Relaxed structures from a DFT study of Ru substituting for Ir at the Σ5 (310)[001] symmetric tilt grain boundary in CsCl-type IrAl

They can include metastable forms and reference structures, such as a clean host or a free molecule. Learned potentials proposed many of the starting structures, and made any amorphous part.

A slab (Al78Ir77Ru), relaxed in r2SCAN with the first 24 atoms held:
156
Lattice="8.9808 0 0 0 9.4666 0 0 0 38.58" pbc="T T F"
Al 1.499 7.913 16.852
Al 4.492 7.913 16.852
Al 7.486 7.913 16.852
Al 1.499 1.309 17.515
Al 4.492 1.309 17.515
Al 7.486 1.309 17.515
Ir 0.002 5.98 17.542
Ir 2.995 5.98 17.542
Ir 5.989 5.98 17.542
Al 1.499 4.112 18.808
Al 4.492 4.112 18.808
Al 7.486 4.112 18.808
Ir 0.002 9.014 18.815
Ir 2.995 9.014 18.815
Ir 5.989 9.014 18.815
Al 1.499 1.297 20.113
Al 4.492 1.297 20.113
Al 7.486 1.297 20.113
Ir 0.002 5.979 20.097
Ir 2.995 5.979 20.097
Ir 5.989 5.979 20.097
Al 1.499 7.908 20.777
Al 4.492 7.908 20.777
Al 7.486 7.908 20.777
Al 1.501 5.053 6.507
Al 4.495 5.056 6.499
Al 7.488 5.054 6.508
Ir 0.005 3.227 7.347
Ir 3.003 3.228 7.354
Ir 5.988 3.229 7.354
Al 4.494 1.283 8.044
Al 1.502 1.291 8.054
Al 7.486 1.291 8.055
Ir 2.999 6.14 8.2
Ir 5.988 6.141 8.2
Ru 0.005 6.171 8.191
Al 1.489 4.27 9.105
Al 4.494 4.256 9.115
Al 7.498 4.271 9.106
Ir 0.001 8.987 9.132
Ir 2.993 8.984 9.117
Ir 5.99 8.984 9.117
Al 1.494 7.099 9.977
Al 4.493 7.106 9.982
Al 7.493 7.099 9.977
Ir 0.003 2.335 10.105
Ir 2.995 2.333 10.102
Ir 5.992 2.333 10.102
Al 1.501 0.413 10.935
Al 4.493 0.411 10.93
Al 7.484 0.413 10.935
Ir 0.003 5.184 11.021
Ir 3 5.181 11.032
Ir 5.986 5.181 11.032
Al 1.499 3.263 11.93
Al 4.493 3.259 11.932
Al 7.487 3.263 11.93
Ir 0.003 7.994 11.969
Ir 2.996 7.988 11.966
Ir 5.99 7.988 11.966
Ir 0.002 1.347 12.91
Ir 2.996 1.345 12.909
Ir 5.989 1.345 12.909
Al 1.498 6.107 12.901
Al 4.493 6.107 12.905
Al 7.488 6.107 12.901
Ir 0.003 4.193 13.831
Ir 2.996 4.19 13.835
Ir 5.99 4.19 13.835
Al 1.499 8.906 13.831
Al 4.493 8.905 13.83
Al 7.486 8.905 13.831
Al 1.5 2.298 14.8
Al 4.493 2.298 14.802
Al 7.486 2.298 14.8
Ir 0.002 7.036 14.795
Ir 2.995 7.035 14.795
Ir 5.989 7.035 14.795
Ir 0.002 0.338 15.745
Ir 2.996 0.338 15.744
Ir 5.989 0.338 15.744
Al 1.499 5.125 15.733
Al 4.492 5.124 15.734
Al 7.486 5.125 15.733
Ir 0.002 3.209 16.71
Ir 2.995 3.208 16.715
Ir 5.99 3.208 16.715
Ir 0.002 3.203 20.903
Ir 2.996 3.203 20.904
Ir 5.989 3.203 20.904
Ir 0.002 0.331 21.889
Ir 2.995 0.331 21.89
Ir 5.989 0.331 21.889
Al 1.499 5.121 21.896
Al 4.492 5.121 21.896
Al 7.486 5.121 21.896
Al 1.499 2.296 22.81
Al 4.493 2.296 22.81
Al 7.486 2.296 22.81
Ir 0.002 7.03 22.853
Ir 2.996 7.03 22.853
Ir 5.989 7.03 22.853
Ir 0.002 4.183 23.788
Ir 2.996 4.183 23.789
Ir 5.989 4.183 23.789
Al 1.499 8.891 23.808
Al 4.493 8.891 23.808
Al 7.486 8.891 23.808
Ir 0.002 1.347 24.708
Ir 2.996 1.347 24.708
Ir 5.989 1.347 24.708
Al 1.499 6.099 24.734
Al 4.493 6.099 24.734
Al 7.486 6.099 24.734
Al 1.499 3.261 25.683
Al 4.493 3.261 25.683
Al 7.486 3.261 25.683
Ir 0.002 7.982 25.702
Ir 2.996 7.982 25.702
Ir 5.989 7.982 25.703
Ir 0.003 5.151 26.605
Ir 2.996 5.151 26.605
Ir 5.99 5.151 26.605
Al 1.499 0.422 26.651
Al 4.493 0.422 26.651
Al 7.487 0.422 26.65
Ir 0.003 2.341 27.537
Ir 2.996 2.341 27.537
Ir 5.99 2.34 27.537
Al 1.5 7.04 27.66
Al 4.493 7.04 27.66
Al 7.487 7.04 27.66
Ir 0.003 8.967 28.494
Ir 2.996 8.967 28.494
Ir 5.99 8.967 28.494
Al 1.499 4.287 28.592
Al 4.493 4.287 28.592
Al 7.487 4.287 28.592
Al 1.5 1.416 29.47
Al 4.493 1.416 29.47
Al 7.487 1.416 29.47
Ir 0.002 6.163 29.474
Ir 2.995 6.163 29.474
Ir 5.989 6.163 29.474
Ir 0.003 3.306 30.367
Ir 2.997 3.306 30.367
Ir 5.99 3.306 30.367
Al 1.5 7.923 30.558
Al 4.493 7.923 30.558
Al 7.487 7.923 30.558
Ir 0.004 0.408 31.243
Ir 2.998 0.408 31.243
Ir 5.991 0.408 31.243
Al 1.5 2.237 32.082
Al 4.494 2.237 32.082
Al 7.487 2.237 32.082

A slab (Al78Ir77Ru), relaxed in r2SCAN with the first 24 atoms held:
156
Lattice="8.9808 0 0 0 9.4666 0 0 0 38.58" pbc="T T F"
Al 1.499 7.913 16.852
Al 4.492 7.913 16.852
Al 7.486 7.913 16.852
Al 1.499 1.309 17.515
Al 4.492 1.309 17.515
Al 7.486 1.309 17.515
Ir 0.002 5.98 17.542
Ir 2.995 5.98 17.542
Ir 5.989 5.98 17.542
Al 1.499 4.112 18.808
Al 4.492 4.112 18.808
Al 7.486 4.112 18.808
Ir 0.002 9.014 18.815
Ir 2.995 9.014 18.815
Ir 5.989 9.014 18.815
Al 1.499 1.297 20.113
Al 4.492 1.297 20.113
Al 7.486 1.297 20.113
Ir 0.002 5.979 20.097
Ir 2.995 5.979 20.097
Ir 5.989 5.979 20.097
Al 1.499 7.908 20.777
Al 4.492 7.908 20.777
Al 7.486 7.908 20.777
Al 1.506 5.041 6.499
Al 4.489 5.04 6.499
Al 7.489 5.068 6.5
Ir 2.998 3.206 7.349
Ir 6.003 3.235 7.353
Ir 8.976 3.235 7.353
Al 7.487 1.284 8.046
Al 1.479 1.296 8.088
Al 4.515 1.298 8.088
Ir 0.01 6.145 8.195
Ir 2.997 6.115 8.205
Ir 5.985 6.145 8.195
Al 1.499 4.246 9.116
Al 4.495 4.245 9.115
Al 7.487 4.262 9.116
Ru 2.996 8.957 9.096
Ir 5.998 8.979 9.121
Ir 8.972 8.979 9.12
Al 1.505 7.113 9.983
Al 4.487 7.113 9.983
Al 7.486 7.099 9.985
Ir 2.997 2.332 10.108
Ir 5.996 2.332 10.109
Ir 8.978 2.332 10.109
Al 1.513 0.401 10.909
Al 4.48 0.401 10.91
Al 7.487 0.407 10.935
Ir 0.004 5.182 11.032
Ir 2.996 5.181 11.032
Ir 5.989 5.182 11.032
Al 1.501 3.26 11.934
Al 4.492 3.26 11.934
Al 7.487 3.263 11.939
Ir -0.001 7.988 11.969
Ir 2.996 7.999 11.957
Ir 5.992 7.988 11.969
Ir 0.004 1.343 12.907
Ir 2.996 1.347 12.914
Ir 5.988 1.343 12.907
Al 1.502 6.111 12.903
Al 4.49 6.111 12.903
Al 7.486 6.107 12.906
Ir 0.004 4.191 13.836
Ir 2.996 4.192 13.837
Ir 5.989 4.191 13.836
Al 1.5 8.905 13.828
Al 4.492 8.905 13.829
Al 7.486 8.906 13.832
Al 1.499 2.298 14.8
Al 4.493 2.298 14.8
Al 7.486 2.297 14.798
Ir 0.002 7.036 14.796
Ir 2.996 7.038 14.791
Ir 5.989 7.035 14.796
Ir 0.002 0.338 15.744
Ir 2.996 0.338 15.746
Ir 5.989 0.338 15.744
Al 1.499 5.125 15.734
Al 4.492 5.126 15.735
Al 7.486 5.124 15.734
Ir 0.002 3.208 16.715
Ir 2.996 3.208 16.714
Ir 5.99 3.208 16.715
Ir 0.002 3.203 20.904
Ir 2.995 3.204 20.904
Ir 5.989 3.203 20.904
Ir 0.002 0.332 21.89
Ir 2.996 0.332 21.89
Ir 5.989 0.332 21.89
Al 1.499 5.121 21.896
Al 4.492 5.122 21.896
Al 7.486 5.121 21.896
Al 1.499 2.297 22.811
Al 4.492 2.297 22.811
Al 7.486 2.297 22.81
Ir 0.002 7.03 22.853
Ir 2.996 7.03 22.853
Ir 5.989 7.03 22.853
Ir 0.002 4.184 23.789
Ir 2.996 4.184 23.789
Ir 5.989 4.184 23.789
Al 1.499 8.891 23.808
Al 4.492 8.891 23.808
Al 7.486 8.891 23.808
Ir 0.002 1.347 24.708
Ir 2.996 1.347 24.708
Ir 5.989 1.347 24.708
Al 1.499 6.099 24.734
Al 4.493 6.099 24.734
Al 7.486 6.099 24.734
Al 1.499 3.261 25.683
Al 4.493 3.261 25.683
Al 7.486 3.262 25.683
Ir 0.002 7.983 25.703
Ir 2.996 7.983 25.703
Ir 5.989 7.983 25.703
Ir 0.002 5.152 26.605
Ir 2.996 5.152 26.605
Ir 5.99 5.152 26.605
Al 1.499 0.423 26.651
Al 4.493 0.423 26.651
Al 7.487 0.423 26.651
Ir 0.003 2.341 27.537
Ir 2.996 2.341 27.537
Ir 5.99 2.341 27.537
Al 1.499 7.04 27.661
Al 4.493 7.04 27.661
Al 7.487 7.04 27.661
Ir 0.003 8.968 28.494
Ir 2.996 8.968 28.494
Ir 5.99 8.968 28.494
Al 1.499 4.287 28.592
Al 4.493 4.287 28.592
Al 7.487 4.287 28.592
Al 1.5 1.417 29.471
Al 4.493 1.417 29.471
Al 7.487 1.417 29.471
Ir 0.002 6.164 29.474
Ir 2.995 6.164 29.474
Ir 5.989 6.164 29.474
Ir 0.003 3.307 30.368
Ir 2.997 3.307 30.368
Ir 5.99 3.307 30.368
Al 1.5 7.924 30.558
Al 4.493 7.924 30.558
Al 7.487 7.924 30.558
Ir 0.004 0.409 31.244
Ir 2.997 0.409 31.244
Ir 5.991 0.409 31.244
Al 1.5 2.238 32.083
Al 4.494 2.238 32.083
Al 7.487 2.238 32.083
